Relaxed point defects in YSeS (Immm)

Each is one defect in a periodic cell, named by the atoms that it adds and removes. Nearby atoms may have rearranged, and its site needn't be the most stable one. Unless it was free, the lattice is the bulk crystal's, which may come from another functional.

Se in place of one Y atom (S16Se17Y15, charge -5), relaxed in r2SCAN:
48
Lattice="-8.071 5.4311 0 8.071 5.4311 0 0 0 -13.1299" pbc="T T T"
Se -4.103 4.08 -13.076
Se 0.024 4.081 -13.119
Se 4.12 4.089 -13.056
Se -4.057 6.776 -13.083
Se 0.024 6.752 -13.121
Se 4.076 6.776 -13.079
Se 0.016 9.491 -13.126
Y -2.06 2.773 -11.38
Y 2.113 2.793 -11.353
Y 2.013 8.033 -11.284
Y -1.974 8.052 -11.303
S -6.169 5.448 -10.384
S 6.234 5.444 -10.434
S -1.952 5.381 -10.315
S 1.978 5.378 -10.187
S 0.024 2.567 -9.498
S -3.988 8.134 -9.427
S 4.068 8.116 -9.441
S 0.015 8.23 -9.426
Se 0.018 0.27 -9.142
Y 4.168 5.422 -8.453
Y -0.089 5.655 -8.454
Y -3.86 5.389 -8.399
Se -1.966 4.065 -6.589
Se 1.71 4.231 -6.597
Se -5.946 6.512 -6.589
Se 2.013 6.578 -6.57
Se 5.819 4.087 -6.457
Se -2.064 6.838 -6.528
Se 5.93 6.805 -6.52
Se -5.67 4.181 -6.447
Y 7.918 5.434 -4.684
Y -0.122 5.437 -4.578
Y 4.102 5.448 -4.517
Y -3.977 5.459 -4.518
S -0.048 2.707 -3.755
S -0.043 8.158 -3.759
S -4.041 2.72 -3.656
S 4.026 2.721 -3.659
S -6.132 5.433 -2.874
S 1.969 5.427 -2.829
S -2.015 5.43 -2.703
S 6.079 5.433 -2.749
Y -2.01 2.704 -1.88
Y 1.952 2.692 -1.929
Y -2.008 8.151 -1.861
Y 1.96 8.157 -1.913
Se 0.011 1.35 -0.008

Se in place of one Y atom (S16Se17Y15, charge +2, atomic moments summing to 0.7 μB), loosely relaxed in r2SCAN:
48
Lattice="-8.071 5.4311 0 8.071 5.4311 0 0 0 -13.1299" pbc="T T T"
Se -0.011 1.573 -13.052
Se 4.032 3.886 -13.12
Se -4.12 6.988 -13.059
Se 0.003 6.984 -13.008
Se 4.136 6.961 -13.037
Y -2.08 8.093 -11.192
Y 2.099 8.126 -11.182
Y -2 2.815 -11.125
Y 1.98 2.777 -11.114
S -6.149 5.414 -10.495
S 6.145 5.42 -10.483
S -2.007 5.478 -10.316
S 1.967 5.468 -10.298
S -4.021 2.729 -9.352
S 4.024 2.744 -9.377
S 0.017 8.318 -9.382
S -0.015 2.635 -9.29
Se -0.111 10.6 -9.129
Y -0.039 5.218 -8.596
Y -4.091 5.464 -8.587
Y 4.011 5.449 -8.531
Se 6.451 4.406 -6.963
Se -6.503 6.461 -6.975
Se 1.659 6.555 -6.689
Se -1.845 4.286 -6.516
Se -2.36 6.614 -6.521
Se 2.329 4.277 -6.411
Se -5.723 4.351 -6.345
Se 5.641 6.531 -6.329
Y -0.019 0.017 -4.549
Y -0.007 5.444 -4.51
Y 3.989 5.428 -4.302
Y -3.921 5.453 -4.342
S 0.002 2.71 -3.806
S -0.026 8.167 -3.824
S -4.033 2.726 -3.732
S 4.024 2.726 -3.733
S -6.083 5.453 -2.751
S 6.102 5.42 -2.706
S 1.932 5.455 -2.658
S -1.935 5.431 -2.642
Y -1.978 2.696 -2.007
Y 1.971 2.702 -2.011
Y -1.992 8.155 -2.015
Y 1.969 8.176 -2.05
Se 0.007 9.308 -0.095
Se -4.023 3.86 0.001
Se 0.011 3.906 -0.03

Se in place of one Y atom (S16Se17Y15, charge -4, atomic moments summing to 0.7 μB), relaxed in r2SCAN:
48
Lattice="-8.071 5.4311 0 8.071 5.4311 0 0 0 -13.1299" pbc="T T T"
Se -0.019 1.342 -13.118
Se -4.052 4.085 -13.121
Se 0.006 4.078 -13.116
Se 4.06 4.082 -13.084
Se -4.031 6.768 -13.119
Se -0.001 6.755 -13.116
Se 4.018 6.774 -13.091
Se -0.016 9.501 -13.11
Y 2.083 2.699 -11.351
Y -2.072 2.765 -11.389
Y -1.996 8.07 -11.325
Y 2.014 8.13 -11.305
S -5.945 5.431 -10.502
S 6.017 5.442 -10.5
S -1.998 5.397 -10.372
S 2.006 5.385 -10.33
S -0.015 2.541 -9.496
S -4.009 8.146 -9.414
S 4.051 8.113 -9.439
S -0.011 8.255 -9.431
Se -0.163 0.246 -9.282
Y 0.001 5.681 -8.714
Y -4.045 5.419 -8.647
Y 4.047 5.406 -8.582
Se -1.511 4.277 -6.705
Se 2.257 4.33 -6.565
Se -5.504 4.179 -6.523
Se -2.308 6.506 -6.52
Se 1.651 6.625 -6.53
Se 5.58 6.652 -6.472
Se 6.099 4.353 -6.38
Se -6.241 6.423 -6.429
Y -0.029 5.429 -4.439
Y 4.036 5.413 -4.403
Y 8.012 5.426 -4.437
Y -4.133 5.454 -4.376
S -0.02 2.709 -3.723
S 4.005 2.712 -3.654
S -0.027 8.152 -3.711
S 4.009 8.151 -3.646
S -6.139 5.42 -2.677
S -2.034 5.427 -2.725
S 1.977 5.423 -2.712
S 6.044 5.437 -2.677
Y -2.025 2.712 -1.854
Y 1.971 2.713 -1.843
Y -2.023 8.143 -1.835
Y 1.978 8.138 -1.833

Se in place of one Y atom (S16Se17Y15, charge -6, atomic moments summing to 0.7 μB), loosely relaxed in r2SCAN:
48
Lattice="-8.071 5.4311 0 8.071 5.4311 0 0 0 -13.1299" pbc="T T T"
Se 0.023 1.344 -13.127
Se -4.066 4.07 -13.087
Se 0.004 4.073 -13.12
Se 4.044 4.08 -13.122
Se -4.029 6.772 -13.094
Se 0.007 6.76 -13.12
Se 4.018 6.766 -13.123
Se 0.018 9.5 -13.114
Y -2.071 2.707 -11.354
Y 2.11 2.783 -11.348
Y 2.027 8.049 -11.296
Y -2.005 8.121 -11.305
S 5.956 5.435 -10.514
S -5.925 5.448 -10.384
S -1.941 5.383 -10.313
S 1.993 5.392 -10.211
S 0.031 2.52 -9.533
S 0.018 8.263 -9.463
S -4.019 2.708 -9.424
S -3.992 8.13 -9.42
Se 0.149 0.214 -9.317
Y 4.217 5.417 -8.484
Y -0.068 5.712 -8.507
Y -3.845 5.382 -8.402
Se 1.568 4.248 -6.615
Se 2.184 6.537 -6.587
Se -2.072 4.045 -6.52
Se -5.692 6.632 -6.502
Se -1.969 6.826 -6.522
Se 5.841 4.098 -6.437
Se -6.017 4.313 -6.427
Se 5.908 6.803 -6.437
Y 7.931 5.438 -4.682
Y -0.157 5.436 -4.555
Y -3.997 5.394 -4.514
Y 4.127 5.436 -4.498
S -0.042 2.701 -3.73
S -4.038 8.14 -3.655
S -0.043 8.145 -3.735
S 4.025 8.134 -3.638
S -6.13 5.428 -2.843
S 1.964 5.421 -2.838
S -2.034 5.416 -2.688
S 6.092 5.422 -2.722
Y -2.012 2.696 -1.859
Y 1.976 2.694 -1.908
Y -2.017 8.141 -1.854
Y 1.965 8.149 -1.893

Se in place of one S atom (S15Se17Y16, charge +2), relaxed in r2SCAN:
48
Lattice="-8.071 5.4311 0 8.071 5.4311 0 0 0 -13.1299" pbc="T T T"
Se -3.678 7.027 -13.057
Se 0.322 7.049 -13.094
Se 0.405 1.583 -13.013
Se 4.43 7.022 -13.01
Y -1.947 8.149 -11.053
Y 2.102 8.073 -11.066
Y -1.928 2.717 -10.986
Y 2.115 2.789 -11.04
Se -6.084 5.423 -10.519
S -2.02 5.423 -10.416
S 1.992 5.428 -10.407
S 6.013 5.425 -10.421
S -3.993 2.717 -9.277
S 0.076 2.726 -9.264
S 0.057 8.146 -9.31
S -3.974 8.153 -9.282
Y -4.022 5.44 -8.65
Y 3.992 5.43 -8.656
Y -0.029 5.44 -8.645
Y 7.973 5.419 -8.645
Se 1.615 1.143 -6.641
Se 5.727 6.518 -6.632
Se -2.369 6.564 -6.592
Se 1.67 6.569 -6.614
Se -5.676 4.345 -6.511
Se -1.664 4.3 -6.521
Se 2.373 4.303 -6.515
Se -1.645 9.689 -6.479
Y -8.036 5.44 -4.46
Y 0.039 5.423 -4.473
Y 4.061 5.429 -4.472
Y -3.984 5.434 -4.441
S 3.984 2.711 -3.851
S -0.068 8.141 -3.87
S 3.983 8.141 -3.884
S -0.045 2.712 -3.831
S -6.03 5.438 -2.71
S -1.984 5.431 -2.701
S 2.038 5.439 -2.721
S 6.068 5.446 -2.721
Y -2.108 2.713 -2.125
Y 1.966 2.72 -2.092
Y -2.092 8.147 -2.102
Y 1.93 8.141 -2.149
Se -4.422 3.816 -0.127
Se -0.369 3.812 -0.096
Se 3.701 3.867 -0.099
Se -0.382 9.309 -0.106

Se in place of one S atom (S15Se17Y16, charge -2), relaxed in r2SCAN:
48
Lattice="-8.071 5.4311 0 8.071 5.4311 0 0 0 -13.1299" pbc="T T T"
Se 0.366 1.614 -13.078
Se -3.709 7.04 -13.088
Se 0.334 7.003 -13.127
Se 4.385 6.995 -13.076
Y -1.966 2.723 -11.038
Y 2.057 2.795 -11.017
Y 2.072 8.076 -11.025
Y -1.97 8.152 -11.036
S -2.009 5.43 -10.391
S 6.059 5.427 -10.388
Se -6.053 5.428 -10.347
S 2.024 5.432 -10.242
S -3.984 2.712 -9.306
S 0.013 2.721 -9.297
S 0.021 8.135 -9.309
S -3.992 8.158 -9.309
Y -3.896 5.419 -8.488
Y -0.11 5.445 -8.5
Y 4.15 5.419 -8.501
Y 7.935 5.443 -8.484
Se -2.002 1.376 -6.586
Se -2.076 4.056 -6.576
Se 5.99 4.056 -6.581
Se -6.284 4.275 -6.579
Se 1.786 4.277 -6.574
Se -5.865 6.585 -6.599
Se 2.209 6.587 -6.594
Se -1.996 6.806 -6.59
Y -3.977 5.418 -4.665
Y -0.153 5.442 -4.663
Y 4.098 5.416 -4.665
Y 7.923 5.445 -4.663
S -0.094 2.713 -3.869
S 3.986 2.716 -3.878
S -0.097 8.144 -3.881
S 3.986 8.146 -3.88
S -6.101 5.432 -2.914
S 1.969 5.431 -2.922
S -2.071 5.433 -2.786
S 6.007 5.434 -2.786
Y 1.937 2.708 -2.187
Y 1.929 8.137 -2.199
Y -2.11 2.708 -2.13
Y -2.102 8.141 -2.132
Se -4.432 3.814 -0.103
Se -0.389 3.862 -0.099
Se 3.645 3.868 -0.116
Se -0.374 9.267 -0.093

Se in place of one S atom (S15Se17Y16, charge -4), loosely relaxed in r2SCAN:
48
Lattice="-8.071 5.4311 0 8.071 5.4311 0 0 0 -13.1299" pbc="T T T"
Se 0.268 9.267 -13.127
Y -2.133 2.733 -11.183
Y 2.132 2.769 -11.16
Y 2.12 8.071 -11.16
Y -2.123 8.159 -11.185
S -2.036 5.43 -10.391
S 6.03 5.431 -10.394
Se -6.037 5.434 -10.333
S 2.045 5.431 -10.256
S -0.02 2.724 -9.442
S -0.021 8.134 -9.437
S -4.02 2.712 -9.307
S -4.011 8.156 -9.307
Y -0.1 5.443 -8.564
Y -3.884 5.42 -8.481
Y 4.151 5.418 -8.506
Y 7.928 5.445 -8.532
Se -1.955 1.373 -6.561
Se -2.044 4.061 -6.561
Se 6.019 4.061 -6.564
Se -6.313 4.288 -6.559
Se 1.764 4.288 -6.567
Se -5.817 6.58 -6.563
Se 2.255 6.582 -6.569
Se -1.945 6.802 -6.566
Y -3.925 5.418 -4.621
Y -0.099 5.445 -4.568
Y 4.149 5.419 -4.622
Y 7.972 5.445 -4.563
S -4.015 2.717 -3.835
S -4.013 8.149 -3.832
S -0.018 2.714 -3.701
S -0.02 8.144 -3.694
S -6.03 5.431 -2.87
S 2.043 5.434 -2.877
S -2.038 5.431 -2.747
S 6.034 5.43 -2.74
Y -2.131 2.734 -1.952
Y 2.122 2.697 -2.004
Y 2.126 8.132 -2.005
Y -2.133 8.159 -1.946
Se -0.244 1.588 -0.014
Se 0.265 3.879 -0.03
Se -3.989 4.082 -0.015
Se 4.075 4.092 -0.012
Se -4.091 6.785 -0.014
Se 3.975 6.772 -0.014
Se -0.253 6.977 -0.007

Se in place of one S atom (S15Se17Y16, charge +1, atomic moments summing to 0.7 μB), loosely relaxed in r2SCAN:
48
Lattice="-8.071 5.4311 0 8.071 5.4311 0 0 0 -13.1299" pbc="T T T"
Se 0.038 1.562 -13.06
Se -4.046 3.864 -13.115
Se 4.024 3.906 -13.123
Se 0.004 6.96 -13.115
Y -2 2.721 -11.08
Y 2.044 2.795 -11.111
Y 2.041 8.062 -11.122
Y -2.003 8.151 -11.079
Se -6.063 5.42 -10.436
S -2.02 5.435 -10.346
S 2.009 5.429 -10.347
S 6.046 5.434 -10.346
S 0.021 8.147 -9.353
S 0.021 2.728 -9.345
S 4.046 2.724 -9.335
S 4.035 8.144 -9.345
Y -4.015 5.433 -8.561
Y -0.014 5.429 -8.583
Y 4.024 5.435 -8.586
Y 8.029 5.436 -8.557
Se -1.973 4.272 -6.554
Se 6.042 4.277 -6.555
Se -6.097 6.596 -6.586
Se -2.033 6.604 -6.581
Se 2.013 6.59 -6.58
Se 6.011 6.607 -6.583
Se -6.022 4.265 -6.549
Se 2.056 4.26 -6.547
Y -8.049 5.433 -4.527
Y -4.03 5.434 -4.523
Y 0.019 5.427 -4.531
Y 4.039 5.433 -4.526
S -0.003 2.708 -3.803
S 4.028 2.716 -3.804
S -0.005 8.142 -3.8
S 4.025 8.15 -3.817
S -6.046 5.431 -2.768
S -2.013 5.433 -2.789
S 2.022 5.43 -2.768
S 6.068 5.429 -2.787
Y -2.039 2.71 -2.069
Y 2.008 2.716 -2.061
Y -2.033 8.146 -2.067
Y 2.011 8.14 -2.069
Se -0.064 3.891 -0.075
Se -4.053 7.009 -0.007
Se 4.112 6.965 -0.038
Se 0.017 9.288 -0.039

Se in place of one S atom (S15Se17Y16, charge -3, atomic moments summing to 0.6 μB), relaxed in r2SCAN:
48
Lattice="-8.071 5.4311 0 8.071 5.4311 0 0 0 -13.1299" pbc="T T T"
Se 0.333 9.257 -13.122
Y -2.078 2.736 -11.118
Y 2.091 2.77 -11.089
Y 2.075 8.063 -11.086
Y -2.072 8.165 -11.121
S -2.023 5.435 -10.384
S 6.04 5.437 -10.384
Se -6.041 5.429 -10.331
S 2.036 5.427 -10.241
S -0.016 2.726 -9.383
S -0.021 8.138 -9.378
S -4.014 2.711 -9.3
S -4.004 8.155 -9.299
Y -3.883 5.414 -8.475
Y -0.103 5.449 -8.527
Y 4.154 5.414 -8.493
Y 7.93 5.454 -8.504
Se -1.959 1.373 -6.559
Se -2.051 4.06 -6.561
Se 6.009 4.061 -6.563
Se -6.342 4.289 -6.563
Se 1.747 4.285 -6.564
Se -5.779 6.577 -6.568
Se 2.277 6.58 -6.568
Se -1.947 6.802 -6.564
Y -3.926 5.412 -4.631
Y 4.144 5.412 -4.634
Y -0.102 5.451 -4.601
Y 7.967 5.451 -4.595
S -4.016 2.715 -3.844
S -0.022 2.717 -3.761
S -4.014 8.147 -3.839
S -0.026 8.148 -3.753
S -6.04 5.427 -2.878
S 2.031 5.429 -2.885
S -2.03 5.435 -2.755
S 6.04 5.433 -2.75
Y 2.072 2.696 -2.075
Y 2.076 8.127 -2.075
Y -2.084 2.734 -2.019
Y -2.086 8.164 -2.011
Se -0.309 1.588 -0.019
Se 0.327 3.866 -0.027
Se -3.898 3.972 -0.017
Se 4.163 3.998 -0.003
Se -4.184 6.903 -0.011
Se 3.887 6.876 -0.02
Se -0.313 6.982 -0.01

Se in place of one S atom (S15Se17Y16, charge -5, atomic moments summing to 0.6 μB), loosely relaxed in r2SCAN:
48
Lattice="-8.071 5.4311 0 8.071 5.4311 0 0 0 -13.1299" pbc="T T T"
Y -2.065 2.723 -11.24
Y 2.066 2.772 -11.227
Y -2.063 8.149 -11.241
Y 2.065 8.082 -11.228
S -2.03 5.438 -10.376
S 6.04 5.437 -10.379
Se -6.041 5.426 -10.33
S 2.033 5.424 -10.26
S -0.018 2.733 -9.423
S -4.016 8.146 -9.372
S -0.017 8.147 -9.424
S 4.055 8.132 -9.371
Y -0.091 5.446 -8.555
Y -3.898 5.417 -8.489
Y 4.135 5.417 -8.523
Y 7.937 5.446 -8.518
Se -1.987 1.366 -6.561
Se -2.024 4.058 -6.561
Se -6.184 4.271 -6.554
Se 1.876 4.272 -6.571
Se -5.94 6.594 -6.559
Se 2.146 6.594 -6.574
Se -1.979 6.796 -6.564
Se -2.034 9.49 -6.564
Y -3.941 5.417 -4.609
Y -0.09 5.448 -4.578
Y 4.135 5.418 -4.61
Y 7.985 5.448 -4.574
S -4.016 2.708 -3.768
S -4.016 8.14 -3.769
S -0.014 2.727 -3.714
S -0.015 8.156 -3.714
S -6.038 5.426 -2.868
S 2.034 5.426 -2.877
S -2.031 5.439 -2.761
S 6.043 5.438 -2.758
Y -2.063 2.722 -1.893
Y 2.066 2.711 -1.936
Y 2.066 8.142 -1.936
Y -2.066 8.151 -1.893
Se 0.001 1.465 -0.013
Se 0.009 3.995 -0.015
Se -4.037 4.077 -0.014
Se 4.026 4.087 -0.013
Se -4.035 6.785 -0.015
Se 4.031 6.774 -0.015
Se 0.008 6.871 -0.013
Se 0.005 9.4 -0.009

S in place of one Y atom (S17Se16Y15, charge +1), loosely relaxed in r2SCAN:
48
Lattice="-8.071 5.4311 0 8.071 5.4311 0 0 0 -13.1299" pbc="T T T"
Se 0.318 1.601 -13.077
Se 3.693 3.868 -13.122
Se -3.727 7.01 -13.12
Se 0.334 7.04 -13.008
Se 4.43 7.006 -13.004
Y -2.027 8.152 -11.127
Y 2.156 8.166 -11.09
Y -1.954 2.807 -11.024
Y 1.999 2.763 -11.037
S -6.166 5.415 -10.48
S 6.135 5.447 -10.464
S -1.938 5.509 -10.273
S 1.949 5.501 -10.299
S 4.047 2.74 -9.36
S -3.978 2.746 -9.293
S 0.082 8.478 -9.272
S 0.017 2.631 -9.227
S -0.075 10.602 -9.063
Y -4.111 5.449 -8.587
Y 4.037 5.457 -8.578
Y 0.008 5.195 -8.524
Se 6.497 4.445 -7.103
Se -6.555 6.27 -7.079
Se 1.742 6.557 -6.588
Se 2.33 4.242 -6.528
Se -1.806 4.266 -6.476
Se -2.35 6.583 -6.54
Se -5.613 4.226 -6.352
Se 5.677 6.53 -6.397
Y 0.003 0.005 -4.634
Y -0.023 5.442 -4.507
Y -3.98 5.438 -4.399
Y 3.929 5.436 -4.381
S -0.003 2.703 -3.861
S -0.059 8.172 -3.892
S 3.981 2.722 -3.838
S 4.009 8.138 -3.743
S 6.072 5.42 -2.797
S -6.112 5.459 -2.78
S -1.969 5.427 -2.687
S 1.922 5.465 -2.676
Y -1.994 2.679 -2.069
Y 1.967 2.719 -2.071
Y -2.059 8.158 -2.123
Y 1.909 8.195 -2.091
Se -4.335 3.85 -0.057
Se -0.37 9.305 -0.097
Se -0.319 3.893 -0.017

S in place of one Y atom (S17Se16Y15, charge +3), loosely relaxed in r2SCAN:
48
Lattice="-8.071 5.4311 0 8.071 5.4311 0 0 0 -13.1299" pbc="T T T"
Se -3.784 3.886 -13.116
Se 0.297 3.949 -13.115
Se -0.321 6.95 -13.123
Se -4.409 6.997 -12.956
Y 2.074 8.087 -11.252
Y -2.111 8.035 -11.169
Y -1.963 2.823 -11.121
Y 1.936 2.849 -11.051
S -6.293 5.433 -10.589
S 6.279 5.367 -10.59
S -1.926 5.458 -10.301
S 1.879 5.517 -10.327
S -0.004 10.531 -9.509
S -4.038 2.746 -9.425
S 0.027 8.439 -9.437
S -0.039 2.602 -9.289
S 4.008 2.745 -9.302
Y 3.924 5.476 -8.661
Y -3.98 5.443 -8.626
Y -0.016 5.118 -8.489
Se 0.963 0.767 -6.718
Se 7.055 4.781 -6.687
Se 2.278 4.226 -6.585
Se -2.234 6.608 -6.6
Se 1.814 6.57 -6.617
Se -1.951 4.231 -6.508
Se -5.615 4.376 -6.493
Se 5.514 6.551 -6.528
Y -0.005 5.439 -4.512
Y 3.941 5.419 -4.375
Y -3.93 5.456 -4.391
Y 0.037 0.028 -4.081
S -4.028 2.72 -3.818
S 0.017 2.726 -3.76
S 4.038 2.717 -3.802
S 0.017 8.171 -3.808
S -1.944 5.443 -2.689
S 1.938 5.442 -2.694
S 5.958 5.426 -2.629
S -5.915 5.451 -2.596
Y -2.03 2.743 -2.055
Y -1.989 8.137 -2.069
Y 2.054 8.128 -2.081
Y 2.029 2.744 -2.013
Se 0.279 9.237 -0.083
Se -0.275 1.655 -0.007
Se 4.313 3.834 0
Se 3.853 6.99 -0.031

S in place of one Y atom (S17Se16Y15, charge -1), loosely relaxed in r2SCAN:
48
Lattice="-8.071 5.4311 0 8.071 5.4311 0 0 0 -13.1299" pbc="T T T"
Se 0.321 1.616 -13.113
Se 3.807 3.902 -13.128
Se 0.371 7.009 -12.956
Se -4.417 3.745 -12.935
Y -2.075 2.848 -11.174
Y 2.139 2.682 -11.093
Y -1.962 8.073 -11.056
Y 1.961 8.21 -10.816
S -5.936 5.458 -10.516
S -2.091 5.451 -10.4
S 6.143 5.526 -10.412
S 2.111 5.448 -10.301
S 0.036 2.838 -9.565
S 4.116 2.772 -9.311
S -3.949 2.725 -9.247
S -0.107 8.091 -9.189
S -0.711 0.568 -8.781
Y -0.048 5.424 -8.681
Y -4.155 5.472 -8.633
Y 4.117 5.495 -8.52
Se -1.433 9.797 -7.195
Se -1.707 4.177 -6.584
Se -6.278 6.506 -6.625
Se -2.245 6.51 -6.554
Se 1.735 6.514 -6.587
Se -5.71 4.223 -6.498
Se 2.404 4.247 -6.462
Se 5.673 6.359 -6.156
Y -0.046 5.397 -4.552
Y 0.022 10.82 -4.633
Y -4.092 5.429 -4.533
Y 3.921 5.372 -4.252
S 0.077 2.673 -3.878
S 0.011 8.128 -3.858
S -4.051 8.13 -3.775
S 3.987 8.119 -3.775
S -6.094 5.409 -2.754
S -2.039 5.407 -2.782
S 6.138 5.377 -2.725
S 1.859 5.421 -2.641
Y -1.947 2.685 -2.174
Y -1.988 8.118 -2.094
Y 1.998 2.68 -2.027
Y 1.979 8.159 -2.006
Se 4.477 6.958 -0.151
Se -0.332 3.89 -0.141
Se -3.723 7.026 -0.04
Se -0.326 9.266 -0.043

S in place of one Y atom (S17Se16Y15, charge -3), loosely relaxed in r2SCAN:
48
Lattice="-8.071 5.4311 0 8.071 5.4311 0 0 0 -13.1299" pbc="T T T"
Se 0.002 1.382 -13.12
Se -4.057 4.096 -13.069
Se 0.009 4.127 -13.124
Se 4.076 4.095 -13.069
Se -4.121 6.777 -13.056
Se -0.004 6.779 -13.125
Se 4.12 6.776 -13.058
Y -2.083 8.073 -11.407
Y 2.083 8.079 -11.406
Y -1.978 2.825 -11.32
Y 1.967 2.836 -11.316
S -6.327 5.398 -10.466
S 6.299 5.391 -10.465
S -2.003 5.491 -10.308
S 1.969 5.501 -10.311
S -4.03 2.743 -9.456
S -0.002 8.383 -9.481
S -0.004 2.63 -9.434
S 4.021 2.741 -9.444
S -0.016 10.48 -9.326
Y -0.034 5.11 -8.623
Y 4.064 5.443 -8.63
Y -4.125 5.479 -8.625
Se 1.49 6.58 -6.659
Se 2.335 4.362 -6.574
Se -2.306 6.509 -6.637
Se -5.6 4.207 -6.542
Se 6.226 4.441 -6.481
Se 5.496 6.689 -6.534
Se -1.67 4.226 -6.443
Se -6.146 6.503 -6.441
Y -8.026 5.447 -4.457
Y 0.02 5.442 -4.4
Y 4.114 5.413 -4.395
Y -4.055 5.454 -4.45
S -4.02 2.718 -3.662
S 0.024 2.718 -3.712
S -4.021 8.154 -3.671
S 0.009 8.163 -3.729
S -6.053 5.431 -2.704
S 2.047 5.44 -2.706
S 6.125 5.449 -2.699
S -2.02 5.452 -2.714
Y -1.991 2.732 -1.852
Y -1.983 8.161 -1.877
Y 2.023 8.162 -1.878
Y 2.016 2.722 -1.847
Se 0.012 9.511 -0.006

S in place of one Y atom (S17Se16Y15, charge -5), loosely relaxed in r2SCAN:
48
Lattice="-8.071 5.4311 0 8.071 5.4311 0 0 0 -13.1299" pbc="T T T"
Se 4.092 4.072 -13.089
Se 4.018 6.778 -13.119
Y -2.09 2.801 -11.449
Y 2.147 2.575 -11.324
Y -1.93 8.036 -11.323
Y 2.016 8.197 -11.257
S 6.032 5.475 -10.635
S -5.902 5.417 -10.507
S -1.997 5.387 -10.403
S 2.063 5.329 -10.291
S -0.058 2.521 -9.554
S -3.976 2.676 -9.442
S -3.937 8.157 -9.425
S -0.008 8.173 -9.445
S -0.695 0.572 -9.118
Y -4.092 5.429 -8.721
Y 0.014 5.652 -8.722
Y 4.21 5.453 -8.624
Se -1.526 4.253 -6.705
Se 2.304 4.36 -6.601
Se -5.531 4.21 -6.537
Se -2.282 6.496 -6.537
Se 1.639 6.629 -6.532
Se 6.094 4.36 -6.4
Se -6.244 6.474 -6.418
Se 5.555 6.667 -6.296
Y -0.025 5.42 -4.48
Y 8.021 5.421 -4.475
Y -4.129 5.448 -4.423
Y 4.023 5.372 -4.375
S 0.003 2.702 -3.73
S -4.055 8.128 -3.655
S -0.015 8.148 -3.727
S 4.004 8.147 -3.662
S -2.025 5.418 -2.769
S -6.128 5.417 -2.713
S 1.959 5.415 -2.716
S 6.064 5.423 -2.69
Y -2.017 2.706 -1.879
Y 1.99 2.705 -1.835
Y -2.002 8.133 -1.837
Y 1.987 8.134 -1.835
Se -4.015 4.086 -0.065
Se -0.005 1.333 -0.027
Se 0.035 4.061 0.001
Se 0.028 6.743 -0.002
Se -3.981 6.759 -0.044
Se 0.019 9.492 -0.009

S in place of one Y atom (S17Se16Y15, charge +2, atomic moments summing to 0.7 μB), loosely relaxed in r2SCAN:
48
Lattice="-8.071 5.4311 0 8.071 5.4311 0 0 0 -13.1299" pbc="T T T"
Se 3.736 3.885 -13.117
Se 0.322 1.6 -13.038
Se 4.503 6.926 -12.95
Se 0.34 7.026 -13.014
Y -2.04 8.068 -11.224
Y 2.198 8.126 -11.114
Y -1.895 2.828 -11.033
Y 2.022 2.765 -11.039
S -6.167 5.382 -10.48
S 6.284 5.405 -10.406
S -1.958 5.483 -10.301
S 1.969 5.492 -10.278
S 4.094 2.756 -9.38
S 0.049 8.381 -9.36
S -3.94 2.723 -9.284
S 0.049 2.643 -9.197
S -0.157 10.452 -9.138
Y -4.097 5.466 -8.611
Y -0.017 5.192 -8.54
Y 4.022 5.449 -8.535
Se 1.586 1.098 -6.984
Se 6.473 4.384 -7.021
Se -2.38 6.609 -6.558
Se 1.665 6.571 -6.638
Se -1.856 4.289 -6.466
Se 2.346 4.281 -6.481
Se -5.77 4.381 -6.414
Se 5.704 6.509 -6.393
Y -0.017 0.037 -4.598
Y -0.018 5.448 -4.491
Y -3.964 5.445 -4.387
Y 3.945 5.457 -4.346
S -0.076 8.181 -3.906
S -0.028 2.721 -3.836
S 3.96 2.733 -3.828
S 3.984 8.159 -3.797
S 6.074 5.44 -2.769
S -6.108 5.463 -2.772
S -1.98 5.445 -2.675
S 1.92 5.474 -2.665
Y -2.031 2.695 -2.052
Y -2.072 8.171 -2.127
Y 1.883 8.201 -2.112
Y 1.944 2.725 -2.048
Se -4.258 3.756 -0.073
Se -0.349 9.285 -0.129
Se -0.283 3.891 -0.044
Se -3.817 7.002 -0.031

S in place of one Y atom (S17Se16Y15, charge -4, atomic moments summing to 0.7 μB), loosely relaxed in r2SCAN:
48
Lattice="-8.071 5.4311 0 8.071 5.4311 0 0 0 -13.1299" pbc="T T T"
Se 4.082 4.077 -13.076
Se 0.009 6.756 -13.128
Se 4.037 6.778 -13.095
Se -0.018 9.491 -13.124
Y 2.122 2.679 -11.376
Y -2.094 2.788 -11.432
Y -1.962 8.048 -11.319
Y 2.006 8.134 -11.301
S -5.979 5.429 -10.537
S 6.14 5.496 -10.466
S -1.982 5.378 -10.383
S 1.998 5.358 -10.328
S -0.021 2.505 -9.536
S 4.058 8.103 -9.461
S 0.001 8.222 -9.452
S -3.986 8.155 -9.426
S -0.282 0.455 -9.271
Y -4.073 5.414 -8.701
Y 0.005 5.722 -8.687
Y 4.053 5.412 -8.587
Se -1.49 4.253 -6.709
Se 2.266 4.325 -6.573
Se -2.305 6.482 -6.552
Se -5.457 4.165 -6.545
Se -6.249 6.393 -6.463
Se 1.692 6.636 -6.528
Se 5.593 6.667 -6.477
Se 6.08 4.354 -6.409
Y -0.029 5.426 -4.459
Y 8 5.423 -4.453
Y 4.037 5.41 -4.424
Y -4.135 5.455 -4.393
S -0.009 2.705 -3.72
S 4.012 2.708 -3.671
S 4.008 8.149 -3.651
S -0.026 8.151 -3.713
S -6.142 5.418 -2.687
S -2.033 5.426 -2.737
S 1.979 5.419 -2.725
S 6.038 5.433 -2.685
Y -2.026 2.708 -1.871
Y 1.983 2.711 -1.853
Y -2.022 8.14 -1.837
Y 1.985 8.134 -1.839
Se -0.02 1.348 -0.01
Se -4.06 4.082 -0.008
Se 0.018 4.067 0
Se -4.01 6.772 -0.004
